Relaxed structures: Ta9Nb2

In Ta9Nb2, every Ta atom was replaced by V or W. Each began in the structure of Ta9Nb2, and the atoms and the lattice relaxed within its symmetry.

Ta9Nb2 (C2/m), relaxed in PBEsol (VASP):
{"group": "C2/m", "cell": {"a": 15.422, "b": 4.629, "c": 5.441, "beta": 90.02}, "sites": [["Nb", "4i", 0.1364, 0.5, 0.1813], ["Ta", "2a", 0, 0, 0], ["Ta", "4i", 0.0446, 0.5, 0.7298], ["Ta", "4i", 0.0914, 0, 0.4551], ["Ta", "4i", 0.1824, 0, 0.911], ["Ta", "4i", 0.2257, 0.5, 0.6323]]}

V9Nb2 (C2/m), relaxed in PBEsol (VASP):
{"group": "C2/m", "cell": {"a": 14.278, "b": 4.229, "c": 5.033, "beta": 90.13}, "sites": [["Nb", "4i", 0.136, 0.5, 0.8226], ["V", "2a", 0, 0, 0], ["V", "4i", 0.0458, 0.5, 0.2789], ["V", "4i", 0.0883, 0, 0.5349], ["V", "4i", 0.1801, 0, 0.1061], ["V", "4i", 0.2272, 0.5, 0.3642]]}

W9Nb2 (C2/m), relaxed in PBEsol (VASP):
{"group": "C2/m", "cell": {"a": 14.881, "b": 4.49, "c": 5.261, "beta": 90.02}, "sites": [["Nb", "4i", 0.1363, 0.5, 0.1818], ["W", "2a", 0, 0, 0], ["W", "4i", 0.0456, 0.5, 0.7248], ["W", "4i", 0.0905, 0, 0.4563], ["W", "4i", 0.1815, 0, 0.9074], ["W", "4i", 0.2273, 0.5, 0.6387]]}
